Relaxed structures from a DFT study of interstitial H in amorphous In-Zn oxide (In:Zn = 2:1)

They can include metastable forms and reference structures, such as a clean host or a free molecule. Learned potentials proposed many of the starting structures, and made any amorphous part.

A periodic cell (HIn48O96Zn24, charge -1), relaxed in HSE06:
169
Lattice="13.0532 0 0 0 13.0532 0 0 0 13.0532" pbc="T T T"
O 9.87 8.914 0.177
Zn 4.457 4.583 0.289
O 0.171 7.806 0.262
O 6.854 3.61 0.446
In 0.948 12.238 0.395
Zn 10.256 10.835 0.456
O 5.235 6.321 0.559
O 4.753 11.436 0.61
O 5.267 0.969 0.714
Zn 6.576 10.582 0.692
In 11.077 0.748 0.822
O 9.258 12.724 0.787
O 11.985 11.828 0.873
O 12.587 4.903 0.978
O 2.653 5.447 0.988
In 7.407 5.504 0.984
Zn 3.444 7.216 0.973
O 2.478 0.543 1.204
O 9.462 4.645 1.191
O 12.954 1.517 1.262
O 7.955 7.438 1.61
O 3.304 9.007 1.576
O 4.021 3.207 1.718
Zn 5.918 2.52 1.763
In 0.045 6.956 2.1
In 4.245 12.875 2.129
Zn 7.981 0.003 2.154
Zn 9.694 8.414 2.248
Zn 8.875 3.046 2.326
In 12.437 3.297 2.318
O 7.13 11.231 2.349
O 10.59 2.066 2.41
O 1.19 11.539 2.423
O 11.076 7.12 2.547
O 10.26 10.365 2.525
O 7.425 1.789 2.782
In 1.03 0.71 2.876
In 2.704 4.373 2.925
Zn 10.261 5.457 2.851
In 12.262 10.79 2.86
O 6.532 5.413 3.001
O 0.389 8.938 2.983
In 2.399 9.913 3.157
In 6.71 7.506 3.292
O 1.171 2.897 3.381
O 1.279 5.865 3.368
O 3.923 11.453 3.6
Zn 5.695 10.611 3.745
O 11.718 4.467 3.836
O 12.289 12.916 3.814
O 9.058 4.276 3.892
O 8.438 8.738 3.875
O 9.008 12.935 3.932
In 8.755 10.841 3.956
Zn 10.652 0.921 4.112
O 5.39 8.781 4.197
O 5.232 0.851 4.31
O 2.378 0.747 4.358
In 7.261 0.707 4.87
O 3.532 3.906 4.901
In 7.335 4.803 4.854
O 6.924 11.543 4.887
O 12.091 10.242 5.02
In 13.019 5.64 5.056
H 2.881 7.575 5.137
In 0.195 8.435 5.113
O 2.121 9.337 5.137
Zn 4.84 2.528 5.298
Zn 10.345 3.715 5.27
O 3.504 6.847 5.295
O 6.984 6.8 5.367
In 1.856 2.458 5.467
Zn 12.825 12.079 5.467
In 3.735 12.742 5.465
O 10.206 1.846 5.768
O 6.697 2.994 5.833
In 8.504 8.22 5.874
O 9.096 10.389 6.111
In 5.178 7.895 6.177
O 1.209 4.365 6.271
O 11.58 4.791 6.397
O 1.435 12.062 6.45
O 3.56 1.592 6.594
O 8.734 4.824 6.625
O 0.265 1.797 6.713
In 3.102 5.276 6.675
O 10.313 7.811 6.658
O 4.836 11.535 6.698
In 11.046 10 6.827
In 7.077 11.021 6.847
O 7.804 0.142 6.907
O 11.528 12.291 7.047
In 2.183 10.174 7.113
O 6.946 8.848 7.18
In 9.914 0.538 7.382
O 0.253 9.222 7.413
O 4.868 6.212 7.547
O 3.902 9.013 7.535
In 12.657 3.508 7.634
In 10.303 5.896 7.617
In 7.736 3.431 7.684
In 0.357 0.127 7.972
O 2.141 6.267 8.323
Zn 0.64 7.478 8.331
O 8.863 2 8.626
O 3.529 3.818 8.551
In 3.606 1.772 8.668
O 11.942 6.765 8.848
O 2.633 11.402 8.815
In 4.636 11.526 8.768
O 10.933 4.18 8.899
Zn 7.467 7.965 8.895
O 10.884 9.827 8.851
O 6.768 11.29 8.93
In 7.289 0.43 9.018
O 5.191 0.538 9.011
Zn 5.17 4.945 8.982
O 8.97 6.689 9.142
In 3.679 7.664 9.072
O 1.738 1.107 9.335
O 6.523 3.699 9.3
O 11.886 1.373 9.401
O 0.606 3.875 9.413
Zn 12.929 9.847 9.414
O 9.268 12.64 9.39
O 0.051 11.758 9.563
O 1.751 8.603 9.662
Zn 9.48 10.778 9.798
In 10.515 8.035 9.895
O 5.751 8.186 9.887
In 2.403 4.814 10.057
In 10.248 2.67 10.241
O 8.51 9.145 10.231
In 12.21 5.274 10.326
O 4.177 5.986 10.376
In 1.995 12.315 10.557
In 6.598 10.015 10.719
In 11.629 12.719 10.693
In 0.411 2.249 10.81
Zn 8.83 5.647 10.842
O 12.258 8.735 10.935
O 4.69 10.956 10.882
O 7.064 1.034 11.117
O 8.739 3.769 11.145
O 1.008 5.922 11.24
O 3.501 0.495 11.443
In 6.743 3.138 11.427
O 10.696 6.328 11.549
O 10.275 11.397 11.543
O 11.8 3.573 11.553
In 1.227 8.032 11.567
O 0.364 0.321 11.734
In 5.436 7.152 11.725
O 10.427 1.144 11.828
O 4.678 3.374 11.809
In 8.736 12.922 11.807
O 1.886 3.277 11.915
O 7.492 6.439 11.988
In 5.363 12.791 11.969
O 3.358 8.062 12.074
O 7.166 11.582 12.073
O 1.833 10.889 12.151
Zn 11.443 8.011 12.636
O 6.351 9.012 12.603
In 3.644 10.007 12.714
Zn 8.157 8.154 12.788
In 3.368 2.027 12.889
Zn 10.869 4.705 12.932
Zn 1.147 4.841 12.932

A periodic cell (In48O96Zn24), relaxed in r2SCAN:
168
Lattice="13.0532 0 0 0 13.0532 0 0 0 13.0532" pbc="T T T"
Zn 1.179 4.95 0.055
O 9.81 8.866 0.114
Zn 4.773 4.478 0.2
O 4.639 11.519 0.215
Zn 10.363 10.733 0.343
O 6.694 3.733 0.446
O 0.187 7.877 0.372
In 1.022 12.268 0.382
O 5.32 1.064 0.489
O 4.917 6.326 0.538
Zn 6.45 10.681 0.545
O 9.31 12.54 0.72
In 11.143 0.593 0.811
O 12.081 11.722 0.848
O 12.575 4.916 1.076
In 7.494 5.518 1.082
O 2.6 0.506 1.228
O 9.444 4.628 1.226
Zn 3.373 7.219 1.236
O 0.034 1.407 1.325
O 3.338 9.081 1.374
O 7.889 7.503 1.632
Zn 6.002 2.428 1.747
O 4.066 3.276 1.661
O 2.173 5.766 1.695
In 4.553 12.758 1.874
O 6.572 11.666 2.142
Zn 8.078 12.911 2.117
O 10.588 2.011 2.245
In 12.444 3.178 2.219
In 0.098 6.944 2.205
Zn 9.65 8.393 2.245
Zn 8.92 3.024 2.342
O 11.054 7.082 2.377
O 10.377 10.243 2.405
O 1.242 11.527 2.433
O 7.529 1.716 2.701
In 12.396 10.59 2.838
Zn 10.26 5.464 2.89
In 1.167 0.599 2.97
O 6.376 5.503 2.958
In 2.919 4.291 3.073
O 0.7 8.896 3.146
In 2.652 10.057 3.088
In 6.656 7.61 3.312
O 4.091 11.603 3.522
O 1.117 3.244 3.618
O 12.353 0.033 3.811
O 11.479 4.157 3.772
O 8.899 4.356 3.839
Zn 5.87 10.684 3.794
O 9.233 12.787 3.754
O 8.486 8.753 3.921
Zn 10.694 0.994 4.01
O 0.649 6.349 4.13
O 5.264 8.88 4.135
In 9.353 10.736 4.249
O 2.553 0.884 4.395
O 5.545 0.961 4.56
In 7.594 0.652 4.842
In 7.177 4.88 4.832
O 7.302 11.426 4.792
O 11.568 10.46 4.856
O 3.615 3.899 5.03
In 13.043 4.67 5
In 1.41 8.023 5.048
O 2.584 9.743 5.145
Zn 10.067 3.703 5.317
O 6.82 6.853 5.348
In 3.997 12.785 5.378
O 9.69 1.788 5.533
O 3.173 6.967 5.537
Zn 12.467 12.123 5.466
Zn 4.953 2.528 5.558
In 2.01 2.391 5.72
In 8.445 8.099 5.915
O 6.601 3.318 6.079
In 4.945 8.034 6.176
O 10.354 7.53 6.433
O 9.223 10.146 6.353
O 1.107 11.946 6.377
O 11.569 4.456 6.457
O 0.208 1.801 6.641
O 1.311 4.256 6.574
O 8.812 4.901 6.572
O 5.062 11.496 6.561
In 11.286 9.428 6.666
O 3.663 1.495 6.77
O 0.377 8.74 6.809
In 7.224 10.959 6.809
O 7.857 0.069 6.921
In 3.112 5.339 6.86
O 11.494 12.533 7.116
O 6.848 8.811 7.162
In 2.035 10.246 7.151
In 9.888 0.655 7.386
In 10.405 5.819 7.652
O 4.84 6.361 7.651
In 7.79 3.62 7.774
O 3.852 9.216 7.765
In 0.37 0.126 7.906
In 12.627 3.32 7.903
Zn 0.611 7.484 8.356
O 8.849 2.072 8.641
O 2.165 6.352 8.571
In 4.64 11.326 8.587
O 2.622 11.72 8.608
O 3.603 3.802 8.659
O 11.061 9.68 8.723
Zn 7.456 7.892 8.826
In 3.627 1.714 8.899
O 11.936 6.786 8.906
O 6.837 11.265 8.875
In 7.315 0.386 8.98
O 10.926 4.236 9.038
Zn 5.208 5.021 9.012
O 8.955 6.635 9.147
O 5.218 0.414 9.193
O 1.62 1.223 9.323
In 3.684 7.751 9.259
O 11.874 1.56 9.385
O 6.708 4.01 9.449
O 9.347 12.67 9.399
O 0.018 11.806 9.537
O 0.643 3.944 9.573
O 1.391 8.873 9.55
Zn 9.623 10.772 9.558
Zn 12.782 9.934 9.7
O 5.826 8.144 9.901
In 10.456 8.017 10.01
O 8.585 9.177 10.062
In 2.48 4.818 10.217
In 10.23 2.697 10.339
In 12.247 5.325 10.446
O 4.251 5.943 10.465
In 1.941 12.358 10.475
In 6.659 9.998 10.619
In 11.595 12.806 10.608
O 4.667 10.897 10.668
Zn 8.751 5.634 10.85
In 0.436 2.311 10.952
O 7.165 1.069 11.059
O 12.115 8.74 11.121
O 3.421 0.629 11.279
O 8.798 3.79 11.35
In 6.788 3.132 11.421
O 1.047 5.989 11.402
O 10.354 11.323 11.426
O 10.667 6.301 11.624
In 1.118 8.135 11.565
O 3.301 8.166 11.561
In 5.339 12.866 11.608
O 0.338 0.361 11.745
O 4.683 3.311 11.691
O 11.823 3.579 11.667
In 5.422 7.161 11.764
In 8.775 12.825 11.751
O 10.444 1.116 11.851
O 7.121 11.595 11.935
O 1.754 10.893 12.035
O 1.912 3.389 12.104
O 7.451 6.421 12.082
In 3.615 9.997 12.44
O 6.319 9.042 12.57
Zn 11.407 7.874 12.826
Zn 8.095 8.18 12.806
In 3.389 2.021 12.905
Zn 10.824 4.683 12.968
